Relaxed point defects in Y3Ga5O12 (Ia-3d)

Each is one defect in a periodic cell, named by the atoms that it adds and removes. Nearby atoms may have rearranged, and its site needn't be the most stable one. Unless it was free, the lattice is the bulk crystal's, which may come from another functional.

Y in place of one O atom (Ga20O47Y13, charge +4, atomic moments summing to 0.7 μB), loosely relaxed in r2SCAN:
80
Lattice="6.1412 6.1412 -6.1412 6.1412 6.1412 6.1412 6.1412 -6.1412 -6.1412" pbc="T T T"
O 11.991 0.641 -10.441
Ga 10.708 -0.023 -9.29
Ga 9.292 3.003 -9.26
O 13.535 2.36 -8.851
O 9.558 1.222 -8.537
Ga 12.315 3.088 -7.672
O 8.576 3.602 -7.336
O 7.936 -0.294 -6.892
O 6.795 -4.304 -6.478
O 12.996 4.336 -6.479
O 11.562 1.9 -6.447
Ga 12.019 0.02 -6.3
Ga 9.116 -1.514 -6.196
Y 15.323 4.635 -6.175
Y 9.123 1.561 -6.146
O 6.783 1.87 -5.851
Ga 9.433 4.612 -5.911
O 8 5.806 -5.933
O 10.324 -0.307 -5.478
O 14.113 6.503 -5.447
O 8.482 -2.71 -4.948
O 14.55 2.461 -4.862
O 9.922 3.345 -4.808
Ga 6.136 3.138 -4.661
Y 6.161 -3.054 -4.617
Y 12.197 3.293 -4.618
O 6.484 -0.672 -4.354
O 11.891 5.52 -4.344
O 8.825 1.251 -3.785
O 15.654 4.89 -3.839
O 9.466 7.329 -3.832
O 4.894 2.429 -3.453
O 7.375 3.826 -3.47
O 13.532 8.563 -3.381
Ga 9.168 -3.05 -3.134
Y 4.715 0.008 -3.092
Ga 7.659 0.008 -3.104
Y 10.641 -0.035 -3.098
Ga 15.35 3.097 -3.073
Ga 10.707 6.182 -3.093
Y 13.79 6.179 -3.081
Ga 9.172 3.022 -3.041
Y 7.65 6.177 -2.973
O 4.963 -2.409 -2.753
O 11.094 2.307 -2.789
O 13.503 3.749 -2.779
O 8.833 -1.226 -2.408
O 2.699 1.102 -2.386
O 9.541 4.91 -2.408
O 6.491 0.728 -1.867
O 5.744 5.43 -1.875
O 11.872 6.861 -1.85
Ga 2.083 -0.688 -1.754
Ga 12.288 3.03 -1.571
Y 6.114 3.084 -1.588
Y 12.2 9.175 -1.594
O 3.719 3.434 -1.264
O 9.896 8.945 -1.275
O 8.468 2.743 -1.241
O 4.339 -0.337 -0.686
O 10.387 0.341 -0.723
O 7.967 6.488 -0.57
O 11.618 4.309 -0.395
Y 9.341 4.547 -0.16
Ga 9.308 7.704 -0.144
Ga 6.188 0.083 -0.035
Ga 12.159 0.084 -0.003
Ga 9.174 1.55 -0.009
Y 3.12 1.624 0.004
Ga 12.275 6.148 -0.029
O 11.63 10.5 0.224
O 5.504 1.928 0.3
O 6.887 4.525 0.542
O 10.362 6.454 0.715
O 9.913 2.753 1.178
Ga 6.174 3.13 1.541
Y 7.731 6.485 1.92
O 8.934 4.885 2.635
O 4.849 3.722 2.691
O 6.478 5.608 3.907

Ga in place of one O atom (Ga21O47Y12, charge +1), loosely relaxed in r2SCAN:
80
Lattice="6.1412 6.1412 -6.1412 6.1412 6.1412 6.1412 6.1412 -6.1412 -6.1412" pbc="T T T"
O 11.962 0.687 -10.452
Ga 10.701 -0.009 -9.318
Ga 9.258 3.032 -9.198
O 13.539 2.367 -8.817
O 9.518 1.188 -8.567
Ga 12.282 3.114 -7.689
O 8.513 3.413 -7.367
O 7.945 -0.346 -6.88
O 11.242 2.092 -6.568
O 6.852 -4.326 -6.506
O 13.007 4.317 -6.468
Ga 11.842 0.105 -6.323
Ga 9.186 4.62 -6.15
Ga 9.11 -1.557 -6.142
Ga 6.182 -0.059 -6.132
Y 9.073 1.578 -6.096
Y 15.344 4.594 -6.127
Ga 6.156 6.144 -6.128
O 6.788 1.853 -5.795
O 10.261 -0.316 -5.397
O 7.994 5.823 -5.435
O 14.125 6.473 -5.444
O 14.69 2.507 -4.972
O 8.515 -2.77 -4.901
O 9.772 3.467 -4.836
Y 12.004 3.332 -4.658
Y 6.162 -3.094 -4.621
Ga 6.137 3.095 -4.587
O 6.562 -0.733 -4.309
O 11.913 5.526 -4.295
O 15.652 4.859 -3.802
O 8.856 1.248 -3.719
O 9.548 7.377 -3.71
O 4.901 2.394 -3.413
O 7.336 3.777 -3.359
O 13.515 8.517 -3.413
Ga 7.685 -0.002 -3.059
Ga 3.067 3.025 -3.054
Y 7.691 6.142 -3.063
Y 13.799 6.147 -3.071
Y 4.652 -0.04 -3.046
Y 10.73 -0.041 -3.026
Ga 9.157 3.053 -3.027
Ga 10.726 6.153 -3.021
O 4.964 -2.378 -2.789
O 11.094 2.293 -2.808
O 13.487 3.703 -2.843
O 8.894 -1.224 -2.383
O 9.568 4.872 -2.374
O 2.875 1.215 -2.229
O 5.748 5.507 -1.891
O 6.495 0.695 -1.836
O 11.903 6.841 -1.796
Ga 12.312 3.003 -1.586
Y 12.332 9.252 -1.558
Y 6.12 3.084 -1.523
O 10.012 8.983 -1.271
O 8.538 2.711 -1.208
O 3.746 3.457 -1.222
O 10.435 0.31 -0.686
O 4.352 -0.395 -0.642
O 8.302 6.505 -0.634
O 11.634 4.245 -0.382
Ga 9.626 7.68 -0.11
Ga 6.168 0.051 -0.009
Y 3.122 1.528 0.032
Ga 9.221 1.514 0.013
Y 9.257 4.547 0.021
O 5.467 1.86 0.339
O 6.839 4.332 0.3
O 11.605 10.463 0.364
O 10.573 6.412 0.766
Ga 7.371 6.989 1.112
O 9.936 2.682 1.236
Ga 6.187 3.109 1.515
O 8.959 4.832 2.47
O 4.93 3.794 2.692
Ga 3.084 3.081 3.053
Ga 7.789 6.123 3.208
O 6.487 5.449 4.329

Ga in place of one O atom (Ga21O47Y12, charge +3), loosely relaxed in r2SCAN:
80
Lattice="6.1412 6.1412 -6.1412 6.1412 6.1412 6.1412 6.1412 -6.1412 -6.1412" pbc="T T T"
O 11.921 0.695 -10.483
Ga 10.689 0.001 -9.329
Ga 9.21 -3.06 -9.174
Ga 9.239 3.033 -9.17
O 13.537 2.322 -8.826
O 9.589 1.201 -8.45
Ga 12.366 3.03 -7.61
O 8.499 3.394 -7.357
O 7.952 -0.339 -6.825
O 6.831 -4.323 -6.492
Ga 11.981 -0.258 -6.412
O 12.949 4.325 -6.427
O 11.934 1.75 -6.181
Ga 9.181 4.628 -6.179
Ga 9.139 -1.551 -6.136
Ga 6.155 -0.061 -6.12
Y 9.059 1.553 -6.07
Y 15.328 4.619 -6.134
O 6.798 1.827 -5.786
O 10.389 -0.316 -5.453
O 7.959 5.809 -5.484
O 14.11 6.485 -5.448
O 14.703 2.573 -4.963
O 8.491 -2.736 -4.903
O 9.823 3.438 -4.908
Y 6.129 -3.098 -4.585
Ga 6.119 3.079 -4.609
Y 12 3.51 -4.524
O 6.468 -0.739 -4.282
O 11.907 5.643 -4.274
O 15.623 4.89 -3.794
O 9.523 7.385 -3.763
O 8.851 1.211 -3.745
O 4.884 2.384 -3.419
O 7.375 3.73 -3.421
O 13.514 8.528 -3.415
Y 7.674 6.095 -3.214
Ga 9.201 -3.066 -3.108
Ga 7.653 -0.027 -3.077
Y 4.618 -0.031 -3.033
Y 10.671 -0.042 -3.01
Ga 9.166 3.039 -3.034
Ga 10.704 6.219 -2.996
Y 13.803 6.192 -3.041
O 11.062 2.329 -2.787
O 13.467 3.753 -2.789
O 4.936 -2.476 -2.626
O 8.855 -1.24 -2.377
O 9.533 4.926 -2.366
O 2.768 1.236 -2.329
O 5.791 5.409 -2.012
O 6.481 0.689 -1.851
O 11.907 6.859 -1.778
Y 6.146 2.993 -1.583
Ga 12.284 3.02 -1.544
Y 12.301 9.234 -1.548
O 9.957 8.946 -1.292
O 8.526 2.725 -1.208
O 3.754 3.454 -1.225
O 4.31 -0.342 -0.665
O 10.412 0.325 -0.695
O 8.042 6.513 -0.466
O 11.594 4.253 -0.351
Ga 9.542 7.666 -0.139
Ga 12.253 0.008 -0.01
Ga 6.149 0.074 -0.02
Y 3.076 1.546 0.004
Ga 9.206 1.527 0.023
Y 9.247 4.546 0.028
O 5.453 1.873 0.307
O 6.769 4.335 0.303
O 11.58 10.449 0.339
O 10.498 6.412 0.712
Ga 7.338 7.27 1.154
O 9.899 2.706 1.268
Ga 6.134 3.067 1.529
O 8.909 4.872 2.448
O 4.904 3.789 2.695
Ga 7.727 6.09 3.196
O 6.433 5.462 4.286

Ga in place of one O atom (Ga21O47Y12, charge +5), loosely relaxed in r2SCAN:
80
Lattice="6.1412 6.1412 -6.1412 6.1412 6.1412 6.1412 6.1412 -6.1412 -6.1412" pbc="T T T"
O 11.919 0.719 -10.434
Ga 10.73 0.079 -9.188
O 13.524 2.42 -8.873
O 9.589 1.309 -8.401
Ga 12.48 3.494 -7.913
O 8.402 3.593 -7.448
O 7.87 -0.325 -6.918
O 6.87 -4.313 -6.496
O 12.812 4.353 -6.419
Ga 9.119 -1.525 -6.241
Ga 6.142 -0.071 -6.109
Y 8.957 1.558 -6.132
Ga 9.169 4.597 -6.055
Y 15.418 4.585 -6.113
Ga 18.37 6.166 -6.107
O 6.729 1.839 -5.868
O 10.313 -0.248 -5.615
O 7.955 5.795 -5.356
O 14.188 6.464 -5.437
O 10 3.336 -5.056
O 8.474 -2.653 -4.928
O 14.602 2.823 -4.941
Y 6.103 -3.114 -4.655
O 12.488 0.891 -4.75
Ga 6.1 3.079 -4.625
Y 12.268 3.235 -4.519
O 6.494 -0.661 -4.311
O 11.945 5.547 -4.336
O 8.866 1.267 -3.807
O 15.681 4.982 -3.706
O 9.503 7.42 -3.714
O 4.877 2.411 -3.414
O 7.361 3.719 -3.436
O 13.458 8.446 -3.368
Ga 9.213 -2.924 -3.156
Y 4.656 0.074 -3.184
Ga 10.675 6.097 -3.182
Ga 7.69 0.059 -3.092
Y 10.806 0.076 -3.114
Ga 9.191 3.037 -3.067
Ga 15.332 3.158 -3.083
Y 7.628 6.115 -3.11
Y 13.837 6.151 -3.073
O 4.883 -2.33 -2.768
O 11.054 2.405 -2.754
O 13.465 3.835 -2.713
O 8.832 -1.173 -2.376
O 9.508 4.879 -2.446
O 6.43 0.631 -1.829
O 5.815 5.516 -1.838
O 11.512 6.854 -1.686
Y 6.124 3 -1.59
Y 12.233 9.335 -1.576
Ga 12.28 3.054 -1.527
O 8.499 2.674 -1.252
O 9.918 9.063 -1.338
O 3.675 3.338 -1.244
O 3.685 -0.246 -1.092
Ga 9.824 7.379 -0.805
O 10.467 0.34 -0.739
O 8.149 6.524 -0.57
O 11.548 4.283 -0.326
Ga 6.309 0.119 0.029
Ga 9.251 1.501 -0.043
Y 9.211 4.472 -0.026
Ga 5.982 5.852 -0.016
Y 3.036 1.589 0.153
O 5.409 1.776 0.326
O 6.81 4.204 0.294
O 11.573 10.469 0.352
O 10.325 6.531 0.752
O 9.883 2.678 1.234
Ga 8.248 7.116 1.362
Ga 6.133 3.003 1.535
O 8.8 4.888 2.32
O 4.92 3.857 2.626
Ga 9.203 3.022 3.023
O 8.662 7.341 3.204
Ga 8.18 5.637 3.904
O 6.442 5.513 4.319

Ga in place of one O atom (Ga21O47Y12, charge -1), loosely relaxed in r2SCAN:
80
Lattice="6.1412 6.1412 -6.1412 6.1412 6.1412 6.1412 6.1412 -6.1412 -6.1412" pbc="T T T"
O 11.881 0.713 -10.481
Ga 10.681 0.033 -9.269
Ga 9.234 3.037 -9.149
O 13.517 2.309 -8.771
O 9.509 1.214 -8.495
Ga 12.258 3.119 -7.646
O 8.468 3.392 -7.366
O 7.953 -0.286 -6.766
O 6.748 -4.269 -6.498
O 11.255 2.115 -6.485
O 12.926 4.4 -6.515
Ga 11.981 0.183 -6.272
Ga 9.141 4.643 -6.21
Ga 9.12 -1.521 -6.094
Ga 6.171 -0.043 -6.082
Y 9.106 1.589 -6.075
Y 15.259 4.528 -6.086
O 6.813 1.884 -5.727
O 7.924 5.846 -5.514
O 14.111 6.505 -5.475
O 10.351 -0.314 -5.403
O 8.505 -2.759 -4.87
O 9.655 3.472 -4.896
O 14.287 2.908 -4.734
Y 6.14 -3.069 -4.601
Ga 6.082 3.115 -4.573
Y 11.991 3.451 -4.506
O 11.916 5.693 -4.32
O 6.566 -0.705 -4.226
O 15.643 4.93 -3.767
O 9.556 7.305 -3.808
O 8.904 1.239 -3.644
O 4.844 2.488 -3.372
O 7.357 3.835 -3.361
O 13.493 8.53 -3.386
Y 7.618 6.182 -3.258
Y 10.757 -0.12 -3.055
Y 4.626 0.05 -3.067
Ga 9.121 3.043 -3.061
Ga 9.215 9.146 -3.055
Ga 7.697 -0.01 -2.977
O 11.591 1.854 -2.962
Ga 15.202 3.13 -2.989
Y 13.759 6.184 -3.046
Ga 10.652 6.024 -2.891
O 4.948 -2.392 -2.764
O 10.639 4.121 -2.667
O 13.441 3.948 -2.564
O 8.869 -1.285 -2.352
O 2.789 1.274 -2.248
O 5.78 5.558 -1.877
O 6.484 0.78 -1.834
O 11.918 6.828 -1.774
Ga 12.092 3.088 -1.604
O 9.118 5.891 -1.638
Y 6.105 3.164 -1.503
Y 12.275 9.193 -1.511
O 8.59 2.801 -1.218
O 3.733 3.508 -1.195
O 9.917 8.863 -1.209
O 4.289 -0.34 -0.678
O 10.395 0.305 -0.72
Ga 9.369 7.326 -0.374
O 11.581 4.26 -0.198
Ga 12.229 0.047 -0.072
Ga 6.126 0.095 -0.008
Ga 9.21 1.522 -0.019
Y 3.07 1.565 -0.004
Y 9.213 4.558 0.242
O 5.42 1.914 0.291
O 6.87 4.291 0.341
O 11.573 10.471 0.35
O 10.608 6.469 0.77
Ga 7.603 7.176 1.054
O 9.874 2.653 1.276
Ga 6.162 3.07 1.532
O 8.968 4.846 2.555
O 4.899 3.702 2.727
Ga 7.703 6.187 3.111
O 6.499 5.399 4.295

Ga in place of one O atom (Ga21O47Y12, charge -3), loosely relaxed in r2SCAN:
80
Lattice="6.1412 6.1412 -6.1412 6.1412 6.1412 6.1412 6.1412 -6.1412 -6.1412" pbc="T T T"
O 11.891 0.728 -10.464
Ga 9.194 -3.079 -9.188
Ga 10.706 0.062 -9.213
Ga 9.252 3.057 -9.132
O 13.483 2.315 -8.788
O 9.512 1.246 -8.484
Ga 12.297 3.074 -7.56
O 8.401 3.397 -7.38
O 7.902 -0.322 -6.813
O 6.729 -4.238 -6.559
O 11.036 2.376 -6.473
O 13.03 4.369 -6.408
Ga 9.088 4.624 -6.223
Ga 9.063 -1.558 -6.133
Ga 6.109 -0.003 -6.086
Y 9.076 1.571 -6.082
Y 15.371 4.591 -6.116
O 6.715 1.877 -5.728
O 7.93 5.894 -5.55
O 10.304 -0.383 -5.443
O 14.158 6.549 -5.429
Ga 13.337 1.323 -5.096
O 8.477 -2.79 -4.889
O 9.492 3.478 -4.859
Y 6.129 -3.068 -4.601
Ga 5.869 3.068 -4.57
Y 11.753 3.532 -4.566
O 6.544 -0.728 -4.254
O 11.92 5.784 -4.288
O 9.523 7.315 -3.846
O 8.827 1.188 -3.722
O 15.636 4.998 -3.684
O 7.324 3.807 -3.382
O 13.502 8.505 -3.384
Y 7.62 6.116 -3.241
Y 10.757 -0.103 -3.118
O 5.068 2.267 -3.122
Y 13.761 6.161 -3.057
Ga 7.7 -0.073 -3.014
Y 4.646 -0.021 -3.003
Ga 9.174 2.976 -3.037
Ga 9.191 9.112 -3.049
O 11.119 2.014 -2.839
O 13.454 3.799 -2.806
Ga 10.588 6.148 -2.811
O 4.987 -2.387 -2.737
O 10.55 4.303 -2.669
O 8.91 -1.299 -2.395
O 2.802 1.225 -2.301
O 5.787 5.454 -1.885
O 6.578 0.637 -1.76
O 11.932 6.867 -1.766
Ga 12.086 3.139 -1.664
Y 6.25 3.06 -1.525
O 9.037 6.062 -1.549
Y 12.244 9.211 -1.522
O 9.911 8.843 -1.278
O 8.601 2.803 -1.211
O 3.693 3.473 -1.219
O 10.406 0.321 -0.713
O 4.3 -0.402 -0.644
O 11.606 4.283 -0.247
Ga 12.263 0.076 -0.115
Ga 6.178 0.056 0.03
Y 3.085 1.548 -0.043
Ga 9.251 1.557 0.007
Ga 5.952 5.93 -0.037
Ga 9.239 7.578 -0.017
Y 9.18 4.682 0.223
O 5.404 1.86 0.26
O 11.68 10.533 0.308
O 6.848 4.168 0.36
O 10.532 6.415 0.822
O 9.897 2.719 1.274
O 9.676 9.01 1.26
Ga 6.129 2.954 1.549
O 8.956 4.849 2.551
O 4.893 3.679 2.689
Ga 7.686 6.222 2.943
O 6.479 5.466 4.22

Ga in place of one O atom (Ga21O47Y12, charge +2, atomic moments summing to 0.8 μB), loosely relaxed in r2SCAN:
80
Lattice="6.1412 6.1412 -6.1412 6.1412 6.1412 6.1412 6.1412 -6.1412 -6.1412" pbc="T T T"
O 11.938 0.684 -10.443
Ga 10.697 -0.023 -9.297
Ga 9.235 3.057 -9.185
O 13.522 2.374 -8.81
O 9.587 1.208 -8.476
Ga 12.321 3.088 -7.613
O 8.523 3.4 -7.358
O 7.934 -0.323 -6.857
O 6.825 -4.319 -6.483
O 12.983 4.371 -6.441
Ga 9.048 -1.587 -6.155
O 11.747 1.922 -6.24
Ga 9.172 4.632 -6.159
Ga 6.139 -6.132 -6.133
Ga 6.164 -0.036 -6.117
Y 9.129 1.557 -6.083
Y 15.328 4.626 -6.131
O 6.828 1.848 -5.785
O 10.253 -0.381 -5.401
O 7.971 5.818 -5.44
O 14.112 6.509 -5.441
O 14.624 2.543 -4.992
O 8.47 -2.774 -4.896
O 9.817 3.455 -4.886
Y 6.131 -3.098 -4.578
Ga 6.14 3.092 -4.604
Y 12.036 3.479 -4.54
O 6.503 -0.737 -4.293
O 11.915 5.627 -4.267
O 15.623 4.879 -3.8
O 8.863 1.232 -3.741
O 9.519 7.391 -3.721
O 4.876 2.392 -3.444
O 7.365 3.746 -3.392
O 13.524 8.508 -3.393
Ga 9.205 -3.055 -3.088
Ga 7.669 -0.009 -3.085
Ga 15.332 3.055 -3.051
Y 7.669 6.131 -3.09
Y 4.61 -0.038 -3.044
Y 10.695 -0.039 -3.009
Ga 9.176 3.051 -3.047
Ga 10.707 6.206 -2.996
Y 13.807 6.191 -3.039
O 11.085 2.315 -2.795
O 13.477 3.759 -2.775
O 4.927 -2.421 -2.672
O 8.873 -1.222 -2.384
O 9.558 4.897 -2.38
O 2.795 1.236 -2.305
O 6.48 0.687 -1.859
O 5.756 5.383 -1.941
O 11.891 6.874 -1.773
Y 6.145 2.968 -1.585
Ga 12.283 3.018 -1.547
Y 12.324 9.258 -1.542
O 9.988 8.991 -1.266
O 8.558 2.712 -1.228
O 3.734 3.444 -1.224
O 4.314 -0.362 -0.663
O 10.428 0.322 -0.681
O 8.194 6.545 -0.622
O 11.604 4.262 -0.354
Ga 5.739 5.73 -0.139
Ga 9.579 7.697 -0.109
Ga 6.15 0.062 -0.02
Y 3.079 1.527 0.017
Ga 9.219 1.532 0.021
Y 9.258 4.56 0.003
O 5.421 1.835 0.318
O 6.821 4.182 0.272
O 11.605 10.464 0.349
O 10.531 6.429 0.746
Ga 7.224 7.142 0.964
O 9.908 2.715 1.259
Ga 6.144 3.005 1.539
O 8.889 4.889 2.427
O 4.924 3.775 2.692
Ga 7.708 6.176 3.124
O 6.468 5.479 4.286

Ga in place of one O atom (Ga21O47Y12, charge +4, atomic moments summing to 0.6 μB), loosely relaxed in r2SCAN:
80
Lattice="6.1412 6.1412 -6.1412 6.1412 6.1412 6.1412 6.1412 -6.1412 -6.1412" pbc="T T T"
O 11.902 0.735 -10.43
Ga 10.718 0.067 -9.196
O 13.509 2.436 -8.875
O 9.542 1.288 -8.445
Ga 12.218 3.06 -7.68
O 8.408 3.625 -7.456
O 7.879 -0.313 -6.922
O 6.862 -4.298 -6.485
O 12.849 4.366 -6.503
Ga 9.14 -1.501 -6.241
Y 8.998 1.573 -6.152
Ga 6.147 -0.051 -6.116
Y 15.357 4.575 -6.143
Ga 18.352 6.18 -6.098
Ga 9.17 4.615 -6.039
O 6.744 1.853 -5.883
O 10.347 -0.224 -5.634
O 7.946 5.815 -5.366
O 14.17 6.476 -5.436
O 9.965 3.363 -5.015
O 8.483 -2.626 -4.933
O 14.622 2.773 -4.945
O 12.522 0.833 -4.658
Y 6.124 -3.061 -4.599
Ga 6.102 3.084 -4.631
Y 12.277 3.211 -4.585
O 6.504 -0.647 -4.318
O 11.926 5.534 -4.344
O 8.867 1.264 -3.822
O 15.67 4.974 -3.722
O 9.507 7.43 -3.728
O 4.888 2.409 -3.413
O 7.364 3.729 -3.447
O 13.462 8.47 -3.378
Ga 10.669 6.103 -3.185
Ga 9.173 -2.916 -3.14
Y 4.687 0.038 -3.15
Ga 7.71 0.037 -3.083
Y 10.821 0.076 -3.115
Ga 9.194 3.043 -3.086
Ga 15.34 3.148 -3.092
Y 13.822 6.147 -3.092
Y 7.625 6.154 -3.121
O 4.863 -2.358 -2.769
O 11.056 2.417 -2.763
O 13.472 3.821 -2.74
O 8.91 -1.143 -2.398
O 9.493 4.9 -2.44
O 5.816 5.508 -1.852
O 6.457 0.669 -1.846
O 11.498 6.867 -1.686
Y 6.134 3.017 -1.591
Y 12.225 9.343 -1.589
Ga 12.285 3.062 -1.534
O 8.511 2.678 -1.264
O 9.917 9.056 -1.346
O 3.687 3.359 -1.245
O 3.724 -0.246 -1.065
Ga 9.805 7.394 -0.769
O 10.459 0.344 -0.731
O 8.137 6.516 -0.54
O 11.562 4.302 -0.336
Y 9.223 4.475 -0.052
Ga 6.3 0.079 -0.007
Ga 9.241 1.498 -0.042
Ga 6.029 5.918 -0.037
Y 3.039 1.61 0.146
O 5.418 1.767 0.314
O 6.81 4.222 0.279
O 11.564 10.47 0.348
O 10.334 6.527 0.768
O 9.872 2.697 1.211
Ga 8.274 7.054 1.432
Ga 6.129 3.013 1.515
O 8.786 4.941 2.303
O 4.916 3.844 2.619
Ga 9.213 3.032 3.006
O 8.706 7.343 3.269
Ga 8.191 5.631 3.93
O 6.449 5.519 4.333

Ga in place of one O atom (Ga21O47Y12, charge -2, atomic moments summing to 0.7 μB), loosely relaxed in r2SCAN:
80
Lattice="6.1412 6.1412 -6.1412 6.1412 6.1412 6.1412 6.1412 -6.1412 -6.1412" pbc="T T T"
O 11.9 0.742 -10.465
Ga 9.196 -3.034 -9.177
Ga 10.704 0.079 -9.231
Ga 9.234 3.08 -9.146
O 13.483 2.323 -8.775
O 9.53 1.268 -8.473
Ga 12.272 3.105 -7.592
O 8.437 3.412 -7.376
O 7.886 -0.322 -6.839
O 6.737 -4.237 -6.552
O 11.193 2.241 -6.423
O 13.015 4.352 -6.414
Ga 11.97 -0.292 -6.219
Ga 9.114 4.634 -6.204
Ga 9.005 -1.578 -6.144
Ga 6.103 0.011 -6.093
Y 9.121 1.563 -6.105
Y 15.363 4.61 -6.102
O 6.799 1.878 -5.744
O 7.929 5.875 -5.522
O 14.137 6.555 -5.452
O 10.238 -0.415 -5.432
Ga 13.335 1.068 -5.106
O 8.459 -2.799 -4.878
O 9.583 3.459 -4.883
Y 6.126 -3.063 -4.6
Ga 6.131 3.122 -4.559
Y 11.838 3.503 -4.542
O 6.532 -0.705 -4.268
O 11.916 5.757 -4.293
O 9.535 7.324 -3.83
O 8.842 1.197 -3.714
O 15.638 5.021 -3.692
O 7.427 3.823 -3.355
O 13.502 8.515 -3.379
O 5.031 2.401 -3.279
Y 7.63 6.157 -3.219
Y 10.745 -0.119 -3.102
Y 13.763 6.173 -3.06
Ga 7.693 -0.058 -3.025
Y 4.633 0.021 -3.04
Ga 9.229 2.968 -3.037
Ga 9.195 9.126 -3.038
O 11.189 1.992 -2.873
O 13.445 3.794 -2.789
Ga 10.6 6.135 -2.818
O 4.962 -2.362 -2.736
O 10.586 4.282 -2.662
O 8.889 -1.29 -2.389
O 2.828 1.242 -2.279
O 5.774 5.426 -1.918
O 6.532 0.668 -1.797
O 11.927 6.879 -1.768
Ga 12.086 3.14 -1.645
Y 6.226 3.025 -1.543
O 9.052 6.056 -1.549
Y 12.249 9.206 -1.508
O 9.915 8.862 -1.253
O 8.62 2.794 -1.219
O 3.704 3.471 -1.211
O 4.307 -0.391 -0.652
O 10.423 0.335 -0.705
O 11.587 4.292 -0.231
Ga 12.256 0.075 -0.083
Ga 9.211 7.587 -0.056
Ga 6.162 0.053 0.022
Y 3.085 1.546 -0.021
Ga 9.25 1.558 0.009
Y 9.202 4.662 0.2
O 5.405 1.859 0.264
O 6.852 4.151 0.324
O 11.65 10.5 0.364
O 10.516 6.482 0.806
O 9.888 2.72 1.282
O 9.143 9.023 1.268
Ga 6.132 2.961 1.545
O 8.935 4.883 2.525
O 4.898 3.683 2.699
Ga 7.685 6.234 3.065
O 6.475 5.442 4.275

Ga in place of one Y atom (Ga21O48Y11, charge -2), loosely relaxed in r2SCAN:
80
Lattice="6.1412 6.1412 -6.1412 6.1412 6.1412 6.1412 6.1412 -6.1412 -6.1412" pbc="T T T"
Ga 12.278 -0.002 -12.262
O 11.758 0.765 -10.546
Ga 10.798 -0.008 -9.201
Ga 9.205 3.053 -9.204
O 13.523 2.546 -8.869
O 9.55 1.217 -8.523
Ga 12.282 3.084 -7.661
O 8.523 3.374 -7.366
O 7.994 -0.348 -6.822
O 6.83 -4.297 -6.493
O 11.594 1.844 -6.469
O 12.972 4.296 -6.444
Ga 9.214 4.59 -6.155
Ga 9.231 -1.548 -6.146
Ga 6.14 -0.02 -6.132
Y 9.218 1.518 -6.135
Y 15.364 4.6 -6.122
Ga 12.29 6.134 -6.123
O 6.827 1.819 -5.813
O 7.972 5.799 -5.62
O 10.433 -0.344 -5.423
O 14.14 6.462 -5.432
O 8.523 -2.718 -4.915
O 14.668 2.744 -4.889
O 9.899 3.399 -4.913
Y 6.151 -3.12 -4.577
Ga 6.141 3.032 -4.596
Y 12.275 3.065 -4.587
O 6.484 -0.676 -4.283
O 12.6 0.684 -4.276
O 11.944 5.453 -4.287
O 8.894 1.208 -3.753
O 9.739 7.477 -3.838
O 15.695 4.898 -3.727
O 4.896 2.363 -3.403
O 7.383 3.583 -3.389
O 13.495 8.502 -3.391
Y 4.606 -0.014 -3.057
Ga 7.69 -0.013 -3.059
Y 10.748 -0.013 -3.057
Ga 10.695 6.132 -3.062
Y 13.817 6.128 -3.057
Ga 9.217 9.191 -3.069
Ga 3.072 3.062 -3.05
Ga 9.218 3.069 -3.05
Ga 7.676 6.106 -3.04
O 4.89 -2.391 -2.711
O 11.061 2.353 -2.725
O 13.501 3.751 -2.721
O 8.895 -1.231 -2.364
O 2.729 1.213 -2.394
O 9.714 4.799 -2.287
O 6.487 0.649 -1.832
O 11.94 6.799 -1.827
O 5.642 5.359 -1.729
Y 6.154 3.091 -1.536
Ga 12.262 3.076 -1.522
Y 12.272 9.193 -1.529
O 8.525 2.696 -1.204
O 3.72 3.356 -1.212
O 9.898 8.857 -1.204
O 4.324 -0.36 -0.68
O 10.43 0.324 -0.7
O 7.971 6.46 -0.506
O 11.633 4.282 -0.283
Y 3.06 1.506 0.049
Ga 9.23 1.525 0.032
Y 9.198 4.609 -0.019
Ga 6.136 6.122 0.003
Ga 9.212 7.668 0.039
O 5.503 1.832 0.303
O 6.827 4.275 0.376
O 11.596 10.415 0.355
O 10.458 6.475 0.709
O 9.852 2.766 1.24
Ga 6.122 3.038 1.547
O 8.868 4.903 2.421
O 4.923 3.771 2.747
Ga 7.663 6.129 3.084
O 6.459 5.434 4.302
